Relaxed structures from a DFT study of BuPO3H2 adsorbed on amorphous HfO2 with 6.7 OH per nm²

They can include metastable forms and reference structures, such as a clean host or a free molecule. Learned potentials proposed many of the starting structures, and made any amorphous part.

A slab (C4H39Hf56O129P), relaxed in r2SCAN+rVV10 with the first 98 atoms held:
229
Lattice="15.2472 0 0 -0.319 15.6743 0 0 0 37" pbc="T T F"
H 7.604 2.005 5
H -0.179 9.842 5
O 8.225 2.324 5.655
O 0.442 10.161 5.655
H 1.45 0.731 6.021
H 4.524 0.803 6.006
H 8.914 8.568 6.021
H 11.988 8.641 6.006
O 8.821 7.727 6.479
O 1.038 15.564 6.479
O 3.826 1.022 6.627
O 11.291 8.86 6.627
H 10.919 1.131 6.691
H 3.136 8.968 6.691
O 7.547 5.319 6.869
O -0.236 13.156 6.869
O 5.129 7.232 7.066
O 12.593 15.069 7.066
Hf 7.816 3.453 7.209
H 10.625 4.383 7.22
Hf 0.033 11.29 7.209
H 2.842 12.22 7.22
O 5.897 3.012 7.3
O 10.089 3.586 7.311
O 13.361 10.85 7.3
O 2.306 11.423 7.311
O 10.721 0.922 7.61
Hf 7.031 7.106 7.559
O 2.938 8.759 7.61
Hf 14.495 14.944 7.559
O 2.511 3.734 7.75
O 9.975 11.571 7.75
O 11.856 6.194 7.916
Hf 10.344 7.409 7.914
O 4.073 14.031 7.916
Hf 2.561 15.247 7.914
Hf 4.123 2.649 7.981
H 1.353 7.215 7.958
Hf 11.587 10.486 7.981
H 8.817 15.052 7.958
O 14.827 1.235 8.287
O 7.044 9.072 8.287
O 0.89 6.638 8.578
O 8.354 14.475 8.578
O 14.596 4.25 8.751
Hf 4.214 7.455 8.782
O 6.813 12.088 8.751
Hf 11.678 15.292 8.782
O 8.764 6.704 8.932
O 0.981 14.541 8.932
Hf 10.463 2.474 9.042
Hf 2.68 10.312 9.042
O 3.262 1.059 9.13
O 8.433 2.797 9.117
Hf 1.417 4.688 9.109
O 10.726 8.896 9.13
O 0.65 10.634 9.117
Hf 8.881 12.526 9.109
Hf 13.088 5.505 9.356
O 3.423 5.713 9.389
O 6.07 6.754 9.431
Hf 5.305 13.342 9.356
O 10.887 13.55 9.389
O 13.534 14.591 9.431
O 11.571 4.074 9.567
O 3.788 11.911 9.567
O 12.37 1.489 9.836
Hf 14.381 2.308 9.78
O 4.587 9.326 9.836
Hf 6.598 10.145 9.78
O 4.514 3.097 9.872
O 11.978 10.934 9.872
O 10.217 0.44 9.973
O 13.995 7.212 9.951
O 2.434 8.277 9.973
O 6.212 15.049 9.951
O 1.076 2.909 10.215
O 8.54 10.746 10.215
O 6.831 4.718 10.661
Hf 7.788 6.702 10.7
Hf 0.68 7.495 10.69
O 14.295 12.555 10.661
Hf 0.005 14.54 10.7
Hf 8.144 15.332 10.69
Hf 4.758 4.939 10.828
Hf 12.222 12.776 10.828
Hf 2.804 2.056 10.92
Hf 10.268 9.893 10.92
O 0.854 5.526 10.956
O 8.318 13.363 10.956
O 11.955 6.266 11.061
O 4.172 14.104 11.061
O 10.081 2.694 11.168
Hf 8.046 3.218 11.179
O 13.575 4.257 11.203
O 2.298 10.531 11.168
Hf 0.263 11.055 11.179
O 5.792 12.095 11.203
O 1.744 0.349 11.337
O 14.604 0.886 11.259
O 7.278 1.348 11.329
O 9.206 8.182 11.338
O 6.819 8.725 11.26
O 14.747 9.186 11.333
O 9.194 5.193 11.546
O 3.043 4.086 11.599
Hf 11.3 4.394 11.638
O 10.512 11.922 11.594
Hf 3.532 12.224 11.636
O 1.413 13.029 11.555
Hf 11.374 0.893 11.747
O 4.595 6.872 11.819
Hf 13.134 7.792 11.788
Hf 3.575 8.715 11.755
O 12.054 14.706 11.789
Hf 5.362 15.637 11.774
O 11.697 9.111 12.145
O 4.228 1.256 12.161
O 9.632 0.077 12.469
O 12.142 2.626 12.487
O 1.854 7.877 12.459
O 4.354 10.443 12.497
Hf 14.948 4.731 12.573
O 14.583 6.739 12.581
Hf 7.18 12.57 12.604
O 6.773 14.568 12.602
O 7.351 6.66 12.729
O 14.814 14.5 12.727
O 5.166 4.536 12.904
O 12.616 12.408 12.919
Hf 0.579 0.931 12.99
Hf 8.039 8.771 12.985
O 2.194 2.269 13.232
O 14.948 2.775 13.24
O 7.902 3.574 13.245
O 9.649 10.114 13.218
O 0.102 11.411 13.248
O 7.144 10.605 13.271
O 10.696 4.785 13.529
O 2.907 12.605 13.539
Hf 3.108 4.179 13.584
Hf 10.547 12.053 13.581
Hf 12.937 14.532 13.747
O 11.819 0.546 13.836
Hf 8.764 5.518 13.761
Hf 5.497 6.677 13.764
H 15.051 7.292 13.827
O 8.854 13.107 13.803
Hf 0.952 13.342 13.757
O 1.384 5.249 13.873
O 3.969 8.393 13.909
H 7.229 14.986 13.921
O 5.976 1.394 14.012
O 13.415 9.254 14.003
Hf 13.148 2.333 14.14
O 13.43 4.511 14.053
O 12.235 7.088 14.14
O 9.437 7.594 14.065
Hf 11.143 8.864 14.139
Hf 5.349 10.166 14.15
O 5.62 12.341 14.066
O 1.668 15.419 14.069
Hf 3.676 1.016 14.16
O 4.474 14.928 14.248
O 14.254 0.59 14.38
Hf 6.21 3.418 14.368
Hf 2.227 7.223 14.391
O 6.447 8.424 14.382
Hf 13.646 11.266 14.379
Hf 9.669 15.13 14.38
O 3.768 5.898 14.591
O 11.205 13.783 14.62
O 0.177 7.534 14.75
O 4.134 3.008 14.813
O 11.567 10.862 14.823
O 7.6 15.236 14.841
O 6.822 5.376 14.855
O 14.289 13.218 14.855
Hf 11.923 5.325 15.066
Hf 4.103 13.148 15.065
H 0.855 4.522 15.318
O 12.026 3.155 15.696
O 9.818 5.363 15.702
O 2.008 13.169 15.715
Hf 6.297 0.34 15.804
Hf 13.779 8.171 15.788
O 4.307 11.013 15.776
O 10.11 0.666 15.963
H 11.297 2.591 16.011
O 0.802 3.918 16.108
O 4.221 0.847 16.238
O 6.686 2.461 16.17
O 11.69 8.63 16.205
O 14.138 10.31 16.174
H 3.628 10.507 16.237
O 2.281 7.756 16.34
H 1.632 13.664 16.449
H 0.592 1.502 16.498
H 9.454 5.845 16.45
O 13.139 6.242 16.493
H 9.344 0.734 16.553
H 4.14 1.731 16.616
H 11.589 9.48 16.649
O 5.246 14.092 16.588
H 1.456 8.097 16.75
H 14.705 14.839 16.762
H 7.143 2.654 16.992
H 14.591 10.497 16.999
H 13.806 5.815 17.099
H 2.359 6.36 17.095
H 13.841 0.278 17.427
O 14.947 8.227 17.425
H 5.543 13.789 17.447
O 7.416 0.429 17.486
C 0.625 1.036 17.487
P 1.042 4.603 17.521
O 2.38 5.41 17.464
H 1.642 0.641 17.603
C 14.542 15.575 17.551
H 15.038 7.39 17.907
O 15.11 5.4 17.975
H 7.382 15.351 18.006
H 2.408 2.846 18.331
H 14.617 2.504 18.454
H 14.584 15.064 18.518
C 0.377 2.087 18.567
C 1.414 3.22 18.591
H 0.387 1.591 19.543
H 1.493 3.659 19.589

A slab (C4H39Hf56O129P), relaxed in r2SCAN+rVV10 with the first 98 atoms held:
229
Lattice="15.2472 0 0 -0.319 15.6743 0 0 0 37" pbc="T T F"
H 7.604 2.005 5
H -0.179 9.842 5
O 8.225 2.324 5.655
O 0.442 10.161 5.655
H 1.45 0.731 6.021
H 4.524 0.803 6.006
H 8.914 8.568 6.021
H 11.988 8.641 6.006
O 8.821 7.727 6.479
O 1.038 15.564 6.479
O 3.826 1.022 6.627
O 11.291 8.86 6.627
H 10.919 1.131 6.691
H 3.136 8.968 6.691
O 7.547 5.319 6.869
O -0.236 13.156 6.869
O 5.129 7.232 7.066
O 12.593 15.069 7.066
Hf 7.816 3.453 7.209
H 10.625 4.383 7.22
Hf 0.033 11.29 7.209
H 2.842 12.22 7.22
O 5.897 3.012 7.3
O 10.089 3.586 7.311
O 13.361 10.85 7.3
O 2.306 11.423 7.311
O 10.721 0.922 7.61
Hf 7.031 7.106 7.559
O 2.938 8.759 7.61
Hf 14.495 14.944 7.559
O 2.511 3.734 7.75
O 9.975 11.571 7.75
O 11.856 6.194 7.916
Hf 10.344 7.409 7.914
O 4.073 14.031 7.916
Hf 2.561 15.247 7.914
Hf 4.123 2.649 7.981
H 1.353 7.215 7.958
Hf 11.587 10.486 7.981
H 8.817 15.052 7.958
O 14.827 1.235 8.287
O 7.044 9.072 8.287
O 0.89 6.638 8.578
O 8.354 14.475 8.578
O 14.596 4.25 8.751
Hf 4.214 7.455 8.782
O 6.813 12.088 8.751
Hf 11.678 15.292 8.782
O 8.764 6.704 8.932
O 0.981 14.541 8.932
Hf 10.463 2.474 9.042
Hf 2.68 10.312 9.042
O 3.262 1.059 9.13
O 8.433 2.797 9.117
Hf 1.417 4.688 9.109
O 10.726 8.896 9.13
O 0.65 10.634 9.117
Hf 8.881 12.526 9.109
Hf 13.088 5.505 9.356
O 3.423 5.713 9.389
O 6.07 6.754 9.431
Hf 5.305 13.342 9.356
O 10.887 13.55 9.389
O 13.534 14.591 9.431
O 11.571 4.074 9.567
O 3.788 11.911 9.567
O 12.37 1.489 9.836
Hf 14.381 2.308 9.78
O 4.587 9.326 9.836
Hf 6.598 10.145 9.78
O 4.514 3.097 9.872
O 11.978 10.934 9.872
O 10.217 0.44 9.973
O 13.995 7.212 9.951
O 2.434 8.277 9.973
O 6.212 15.049 9.951
O 1.076 2.909 10.215
O 8.54 10.746 10.215
O 6.831 4.718 10.661
Hf 7.788 6.702 10.7
Hf 0.68 7.495 10.69
O 14.295 12.555 10.661
Hf 0.005 14.54 10.7
Hf 8.144 15.332 10.69
Hf 4.758 4.939 10.828
Hf 12.222 12.776 10.828
Hf 2.804 2.056 10.92
Hf 10.268 9.893 10.92
O 0.854 5.526 10.956
O 8.318 13.363 10.956
O 11.955 6.266 11.061
O 4.172 14.104 11.061
O 10.081 2.694 11.168
Hf 8.046 3.218 11.179
O 13.575 4.257 11.203
O 2.298 10.531 11.168
Hf 0.263 11.055 11.179
O 5.792 12.095 11.203
O 1.734 0.347 11.333
O 14.594 0.886 11.262
O 7.279 1.349 11.327
O 9.21 8.185 11.336
O 6.824 8.719 11.258
O 14.747 9.185 11.33
O 3.045 4.085 11.595
Hf 11.301 4.395 11.638
O 9.202 5.184 11.552
O 10.513 11.919 11.597
Hf 3.541 12.218 11.635
O 1.401 13.025 11.558
Hf 11.374 0.898 11.745
Hf 13.133 7.808 11.745
O 4.61 6.876 11.78
Hf 3.57 8.701 11.77
O 12.048 14.704 11.791
Hf 5.362 15.641 11.77
O 4.215 1.241 12.153
O 11.669 9.078 12.16
O 9.632 0.08 12.469
O 12.127 2.633 12.504
O 1.863 7.847 12.51
O 4.347 10.446 12.495
Hf 14.95 4.73 12.596
O 14.532 6.734 12.579
Hf 7.173 12.572 12.608
O 6.769 14.573 12.604
O 7.371 6.659 12.728
O 14.803 14.496 12.728
O 5.176 4.551 12.892
O 12.615 12.406 12.914
Hf 0.575 0.934 12.989
Hf 8.038 8.771 12.986
O 2.187 2.268 13.228
O 14.925 2.765 13.242
O 7.915 3.568 13.244
O 9.645 10.123 13.235
O 7.151 10.607 13.247
O 0.107 11.393 13.259
O 10.737 4.858 13.535
O 2.914 12.635 13.526
Hf 3.087 4.225 13.578
Hf 10.538 12.06 13.582
Hf 5.492 6.689 13.734
Hf 12.931 14.541 13.747
O 11.818 0.545 13.834
O 1.338 5.208 13.841
Hf 8.763 5.511 13.762
H 15.024 7.223 13.809
O 8.849 13.114 13.805
Hf 0.967 13.36 13.751
O 4.062 8.379 13.874
H 7.221 14.99 13.925
O 5.95 1.383 13.995
O 13.388 9.248 13.984
Hf 13.139 2.321 14.149
O 13.433 4.5 14.11
O 9.45 7.594 14.072
Hf 5.358 10.155 14.143
O 5.637 12.343 14.081
O 1.663 15.411 14.06
Hf 3.674 1.027 14.158
Hf 11.113 8.874 14.156
O 12.25 7.109 14.317
O 4.458 14.921 14.302
O 14.252 0.584 14.394
Hf 6.203 3.416 14.35
O 6.488 8.422 14.394
Hf 13.642 11.294 14.362
Hf 9.656 15.135 14.378
O 3.753 5.956 14.525
Hf 2.217 7.376 14.54
O 11.199 13.788 14.617
O 0.109 7.484 14.748
O 4.131 3.033 14.791
O 11.57 10.878 14.826
O 7.591 15.241 14.846
O 6.827 5.362 14.853
O 14.274 13.207 14.864
Hf 11.916 5.277 15.128
Hf 4.099 13.103 15.085
H 1.448 9.778 15.192
H 1.035 4.556 15.287
O 2.072 9.164 15.6
O 11.99 3.121 15.707
O 9.798 5.312 15.714
Hf 13.7 8.151 15.69
O 4.206 10.956 15.694
O 1.984 13.135 15.702
Hf 6.261 0.32 15.798
O 10.1 0.691 15.95
H 3.415 10.383 15.865
H 11.264 2.539 16.003
O 6.677 2.442 16.145
O 14.172 10.253 16.138
O 4.202 0.877 16.24
O 1.183 4.174 16.207
O 11.677 8.708 16.244
H 1.601 13.606 16.448
H 9.333 0.755 16.538
H 9.39 5.708 16.49
O 2.032 6.546 16.49
H 4.126 1.76 16.622
O 13.144 6.246 16.569
H 11.603 9.589 16.629
O 5.216 14.071 16.612
H 4.241 4.668 16.863
H 7.121 2.636 16.975
H 14.554 10.529 16.974
H 13.845 5.842 17.131
H 0.706 8.459 17.063
P 1.439 5.353 17.24
H 6.782 4.833 17.419
O -0.165 8.176 17.417
O 7.364 0.418 17.494
H 5.481 13.805 17.493
H -0.006 7.23 17.767
C 4.115 4.976 17.906
H 4.281 6.058 17.916
O 0.168 5.713 17.978
H 7.322 15.341 18.021
C 2.682 4.698 18.366
H 2.493 3.624 18.462
C 6.569 4.823 18.492
H 5.134 3.206 18.591
C 5.167 4.288 18.769
H 6.661 5.855 18.84
H 7.335 4.233 19
H 2.501 5.14 19.349
H 4.925 4.426 19.829

A slab (C4H39Hf56O129P), relaxed in r2SCAN+rVV10 with the first 98 atoms held:
229
Lattice="15.2472 0 0 -0.319 15.6743 0 0 0 37" pbc="T T F"
H 7.604 2.005 5
H -0.179 9.842 5
O 8.225 2.324 5.655
O 0.442 10.161 5.655
H 1.45 0.731 6.021
H 4.524 0.803 6.006
H 8.914 8.568 6.021
H 11.988 8.641 6.006
O 8.821 7.727 6.479
O 1.038 15.564 6.479
O 3.826 1.022 6.627
O 11.291 8.86 6.627
H 10.919 1.131 6.691
H 3.136 8.968 6.691
O 7.547 5.319 6.869
O -0.236 13.156 6.869
O 5.129 7.232 7.066
O 12.593 15.069 7.066
Hf 7.816 3.453 7.209
H 10.625 4.383 7.22
Hf 0.033 11.29 7.209
H 2.842 12.22 7.22
O 5.897 3.012 7.3
O 10.089 3.586 7.311
O 13.361 10.85 7.3
O 2.306 11.423 7.311
O 10.721 0.922 7.61
Hf 7.031 7.106 7.559
O 2.938 8.759 7.61
Hf 14.495 14.944 7.559
O 2.511 3.734 7.75
O 9.975 11.571 7.75
O 11.856 6.194 7.916
Hf 10.344 7.409 7.914
O 4.073 14.031 7.916
Hf 2.561 15.247 7.914
Hf 4.123 2.649 7.981
H 1.353 7.215 7.958
Hf 11.587 10.486 7.981
H 8.817 15.052 7.958
O 14.827 1.235 8.287
O 7.044 9.072 8.287
O 0.89 6.638 8.578
O 8.354 14.475 8.578
O 14.596 4.25 8.751
Hf 4.214 7.455 8.782
O 6.813 12.088 8.751
Hf 11.678 15.292 8.782
O 8.764 6.704 8.932
O 0.981 14.541 8.932
Hf 10.463 2.474 9.042
Hf 2.68 10.312 9.042
O 3.262 1.059 9.13
O 8.433 2.797 9.117
Hf 1.417 4.688 9.109
O 10.726 8.896 9.13
O 0.65 10.634 9.117
Hf 8.881 12.526 9.109
Hf 13.088 5.505 9.356
O 3.423 5.713 9.389
O 6.07 6.754 9.431
Hf 5.305 13.342 9.356
O 10.887 13.55 9.389
O 13.534 14.591 9.431
O 11.571 4.074 9.567
O 3.788 11.911 9.567
O 12.37 1.489 9.836
Hf 14.381 2.308 9.78
O 4.587 9.326 9.836
Hf 6.598 10.145 9.78
O 4.514 3.097 9.872
O 11.978 10.934 9.872
O 10.217 0.44 9.973
O 13.995 7.212 9.951
O 2.434 8.277 9.973
O 6.212 15.049 9.951
O 1.076 2.909 10.215
O 8.54 10.746 10.215
O 6.831 4.718 10.661
Hf 7.788 6.702 10.7
Hf 0.68 7.495 10.69
O 14.295 12.555 10.661
Hf 0.005 14.54 10.7
Hf 8.144 15.332 10.69
Hf 4.758 4.939 10.828
Hf 12.222 12.776 10.828
Hf 2.804 2.056 10.92
Hf 10.268 9.893 10.92
O 0.854 5.526 10.956
O 8.318 13.363 10.956
O 11.955 6.266 11.061
O 4.172 14.104 11.061
O 10.081 2.694 11.168
Hf 8.046 3.218 11.179
O 13.575 4.257 11.203
O 2.298 10.531 11.168
Hf 0.263 11.055 11.179
O 5.792 12.095 11.203
O 1.735 0.356 11.339
O 14.598 0.9 11.269
O 7.282 1.345 11.343
O 9.198 8.183 11.334
O 6.807 8.728 11.268
O 14.744 9.186 11.328
O 1.408 13.029 11.545
O 3.05 4.078 11.601
Hf 11.338 4.377 11.643
O 9.173 5.18 11.567
O 10.507 11.92 11.589
Hf 3.519 12.231 11.635
Hf 3.596 8.728 11.741
Hf 11.364 0.874 11.761
O 4.59 6.857 11.793
Hf 13.143 7.796 11.776
O 12.063 14.713 11.777
Hf 5.358 15.647 11.751
O 4.202 1.226 12.173
O 11.689 9.091 12.153
O 9.634 0 12.437
O 12.135 2.61 12.502
O 1.858 7.915 12.467
O 4.346 10.464 12.494
Hf 14.961 4.734 12.605
O 14.576 6.745 12.591
Hf 7.157 12.574 12.614
O 6.711 14.563 12.645
O 7.343 6.659 12.729
O 14.808 14.508 12.726
O 5.16 4.549 12.919
O 12.616 12.403 12.905
Hf 0.567 0.938 12.998
Hf 8.038 8.771 12.988
O 9.647 10.108 13.225
O 0.1 11.422 13.244
O 2.185 2.282 13.252
O 14.928 2.774 13.285
O 7.903 3.505 13.27
O 7.147 10.607 13.26
O 10.693 4.803 13.524
O 2.914 12.662 13.527
Hf 3.081 4.213 13.587
Hf 10.536 12.065 13.572
Hf 5.477 6.683 13.749
Hf 12.924 14.539 13.743
O 1.395 5.276 13.805
Hf 8.754 5.531 13.763
O 4.044 8.372 13.828
O 8.836 13.131 13.797
Hf 0.948 13.355 13.757
O 11.831 0.522 13.865
H 15.019 7.167 13.906
O 5.909 1.368 14.042
H 8.892 2.217 14.037
O 13.396 4.541 14.003
O 13.422 9.26 14.008
H 7.144 14.943 14.012
O 9.451 7.575 14.057
Hf 5.349 10.142 14.142
O 5.618 12.32 14.116
O 1.655 15.425 14.072
Hf 3.658 1.026 14.184
Hf 13.129 2.328 14.164
O 12.269 7.112 14.248
Hf 11.145 8.874 14.152
O 14.254 0.592 14.41
Hf 6.174 3.409 14.394
Hf 2.204 7.294 14.373
O 6.474 8.412 14.397
Hf 13.646 11.285 14.371
O 4.417 14.918 14.432
Hf 9.594 15.122 14.404
O 9.531 1.685 14.556
O 3.744 5.943 14.622
O 11.182 13.785 14.556
O 4.115 3.039 14.845
O 0.141 7.423 14.827
O 11.567 10.877 14.81
O 6.827 5.347 14.854
O 14.274 13.224 14.861
O 7.516 15.163 14.939
Hf 11.903 5.303 15.061
Hf 4.07 13.063 15.123
H 9.597 2.054 15.473
O 9.798 5.301 15.692
O 4.189 10.903 15.712
O 1.959 13.117 15.709
Hf 6.188 0.275 15.841
O 12.164 3.238 15.774
Hf 13.755 8.191 15.788
O 2.335 8.534 15.943
H 3.473 10.293 15.985
O 6.789 2.382 16.129
O 11.681 8.699 16.23
O 14.127 10.316 16.17
O 4.157 0.882 16.288
H 11.414 2.83 16.303
O 9.851 15.429 16.42
H 9.399 5.638 16.499
H 1.563 8.602 16.526
H 1.556 13.541 16.471
O 13.045 6.268 16.575
H 11.603 9.574 16.627
H 4.095 1.753 16.695
O 5.212 13.98 16.666
O 10.148 2.204 17.045
H 7.205 2.614 16.965
H 14.602 10.496 16.985
H 14.692 1.093 17.193
H 5.836 13.53 17.239
H 12.62 0.467 17.251
H 13.34 5.955 17.431
P 10.348 0.787 17.543
H 14.604 2.827 17.512
O 14.889 8.285 17.467
O 6.963 0.358 17.768
C 14.87 1.86 17.951
H -0.072 7.522 17.971
H 0.697 1.868 18.15
C 12.017 0.566 18.162
H 8.408 0.431 18.381
H 6.171 15.491 18.405
H 12.309 2.656 18.583
O 9.372 0.44 18.713
H 11.752 15.273 18.67
C 12.56 1.693 19.039
C 14.076 1.612 19.231
H 14.339 0.633 19.645
H 12.059 1.667 20.01
H 14.37 2.351 19.983

A slab (C4H39Hf56O129P), relaxed in r2SCAN+rVV10 with the first 98 atoms held:
229
Lattice="15.2472 0 0 -0.319 15.6743 0 0 0 37" pbc="T T F"
H 7.604 2.005 5
H -0.179 9.842 5
O 8.225 2.324 5.655
O 0.442 10.161 5.655
H 1.45 0.731 6.021
H 4.524 0.803 6.006
H 8.914 8.568 6.021
H 11.988 8.641 6.006
O 8.821 7.727 6.479
O 1.038 15.564 6.479
O 3.826 1.022 6.627
O 11.291 8.86 6.627
H 10.919 1.131 6.691
H 3.136 8.968 6.691
O 7.547 5.319 6.869
O -0.236 13.156 6.869
O 5.129 7.232 7.066
O 12.593 15.069 7.066
Hf 7.816 3.453 7.209
H 10.625 4.383 7.22
Hf 0.033 11.29 7.209
H 2.842 12.22 7.22
O 5.897 3.012 7.3
O 10.089 3.586 7.311
O 13.361 10.85 7.3
O 2.306 11.423 7.311
O 10.721 0.922 7.61
Hf 7.031 7.106 7.559
O 2.938 8.759 7.61
Hf 14.495 14.944 7.559
O 2.511 3.734 7.75
O 9.975 11.571 7.75
O 11.856 6.194 7.916
Hf 10.344 7.409 7.914
O 4.073 14.031 7.916
Hf 2.561 15.247 7.914
Hf 4.123 2.649 7.981
H 1.353 7.215 7.958
Hf 11.587 10.486 7.981
H 8.817 15.052 7.958
O 14.827 1.235 8.287
O 7.044 9.072 8.287
O 0.89 6.638 8.578
O 8.354 14.475 8.578
O 14.596 4.25 8.751
Hf 4.214 7.455 8.782
O 6.813 12.088 8.751
Hf 11.678 15.292 8.782
O 8.764 6.704 8.932
O 0.981 14.541 8.932
Hf 10.463 2.474 9.042
Hf 2.68 10.312 9.042
O 3.262 1.059 9.13
O 8.433 2.797 9.117
Hf 1.417 4.688 9.109
O 10.726 8.896 9.13
O 0.65 10.634 9.117
Hf 8.881 12.526 9.109
Hf 13.088 5.505 9.356
O 3.423 5.713 9.389
O 6.07 6.754 9.431
Hf 5.305 13.342 9.356
O 10.887 13.55 9.389
O 13.534 14.591 9.431
O 11.571 4.074 9.567
O 3.788 11.911 9.567
O 12.37 1.489 9.836
Hf 14.381 2.308 9.78
O 4.587 9.326 9.836
Hf 6.598 10.145 9.78
O 4.514 3.097 9.872
O 11.978 10.934 9.872
O 10.217 0.44 9.973
O 13.995 7.212 9.951
O 2.434 8.277 9.973
O 6.212 15.049 9.951
O 1.076 2.909 10.215
O 8.54 10.746 10.215
O 6.831 4.718 10.661
Hf 7.788 6.702 10.7
Hf 0.68 7.495 10.69
O 14.295 12.555 10.661
Hf 0.005 14.54 10.7
Hf 8.144 15.332 10.69
Hf 4.758 4.939 10.828
Hf 12.222 12.776 10.828
Hf 2.804 2.056 10.92
Hf 10.268 9.893 10.92
O 0.854 5.526 10.956
O 8.318 13.363 10.956
O 11.955 6.266 11.061
O 4.172 14.104 11.061
O 10.081 2.694 11.168
Hf 8.046 3.218 11.179
O 13.575 4.257 11.203
O 2.298 10.531 11.168
Hf 0.263 11.055 11.179
O 5.792 12.095 11.203
O 14.627 0.86 11.236
O 7.278 1.345 11.336
O 9.184 8.195 11.334
O 6.794 8.753 11.276
O 14.743 9.181 11.325
O 1.769 0.302 11.382
O 9.163 5.194 11.542
O 3.039 4.122 11.566
O 10.505 11.923 11.589
Hf 3.543 12.221 11.633
O 1.394 12.971 11.552
Hf 11.355 4.354 11.653
Hf 3.591 8.731 11.741
Hf 11.382 0.919 11.78
O 4.582 6.882 11.787
Hf 13.136 7.801 11.763
O 12.061 14.704 11.793
Hf 5.348 15.652 11.751
O 4.233 1.258 12.181
O 11.669 9.075 12.166
O 9.634 0.082 12.479
O 1.848 7.906 12.473
O 4.351 10.469 12.494
O 12.141 2.622 12.563
Hf 14.921 4.732 12.613
O 14.543 6.741 12.609
Hf 7.158 12.588 12.617
O 6.728 14.577 12.622
O 7.325 6.683 12.722
O 14.836 14.449 12.726
O 5.149 4.589 12.909
O 12.607 12.375 12.914
Hf 0.554 0.975 12.958
Hf 8.017 8.791 12.987
O 2.222 2.291 13.072
O 14.907 2.763 13.188
O 7.881 3.582 13.248
O 9.636 10.119 13.223
O 7.134 10.631 13.288
O 0.08 11.332 13.254
Hf 3.069 4.241 13.547
O 10.69 4.882 13.488
O 2.911 12.674 13.516
Hf 10.522 12.044 13.574
Hf 8.74 5.536 13.728
Hf 5.464 6.707 13.748
Hf 0.89 13.178 13.706
Hf 12.925 14.496 13.728
O 4.018 8.404 13.843
O 8.839 13.116 13.801
O 11.822 0.514 13.871
O 1.341 5.231 13.877
H 15.006 7.159 13.919
H 7.205 15.014 13.937
O 13.397 9.208 14.015
O 5.901 1.427 14.057
O 13.403 4.513 14.085
O 9.416 7.603 14.063
O 5.599 12.367 14.093
O 1.629 15.355 14.144
Hf 3.693 1.167 14.229
Hf 11.115 8.841 14.167
Hf 5.334 10.171 14.156
O 14.273 0.507 14.307
Hf 13.198 2.295 14.303
O 12.212 7.085 14.324
Hf 6.206 3.469 14.386
Hf 2.192 7.336 14.392
O 6.452 8.439 14.397
Hf 13.592 11.216 14.4
O 4.386 14.987 14.396
Hf 9.664 15.13 14.388
O 3.705 5.97 14.59
O 11.192 13.758 14.622
O 4.124 3.108 14.807
O 0.128 7.408 14.844
O 11.548 10.852 14.827
O 7.582 15.268 14.85
O 6.791 5.405 14.861
O 14.277 13.148 14.855
H 1.308 15.531 15.047
Hf 11.851 5.24 15.089
Hf 4.071 13.141 15.093
O 1.562 1.793 15.468
O 11.754 3.132 15.592
H 1.015 4.588 15.552
O 9.73 5.332 15.678
O 4.201 10.969 15.727
O 1.934 13.095 15.679
Hf 6.265 0.34 15.835
H 11.026 2.53 15.838
Hf 13.707 8.117 15.803
O 10.083 0.682 15.965
O 14.436 2.58 16.047
O 2.307 8.579 15.952
H 3.478 10.379 16.015
O 6.715 2.477 16.162
O 14.1 10.261 16.181
O 4.241 0.923 16.311
O 11.652 8.667 16.255
P 0.67 2.611 16.38
O 1.142 4.133 16.422
H 9.325 5.788 16.42
H 1.54 8.606 16.545
H 1.465 13.258 16.503
H 9.313 0.731 16.553
O 13.061 6.168 16.59
O 5.235 14.067 16.629
H 4.123 1.772 16.75
H 11.579 9.526 16.684
H 7.188 2.666 16.976
H 14.555 10.414 17.012
H 13.659 5.667 17.152
H 5.659 13.677 17.395
H 0.083 0.093 17.462
H 1.841 0.166 17.481
O 7.385 0.436 17.517
O 14.835 8.236 17.483
C 0.943 0.473 18.028
C 0.903 2.005 18.054
H 15.026 7.499 18.066
H 7.291 15.382 18.096
H 1.837 2.41 18.455
H 0.084 2.373 18.679
H -0.006 13.556 18.693
H 1.751 13.729 18.841
C 0.793 13.987 19.303
C 0.639 15.499 19.405
H 0.034 0.071 19.939
H 1.78 0.242 19.997
H 0.761 13.503 20.28
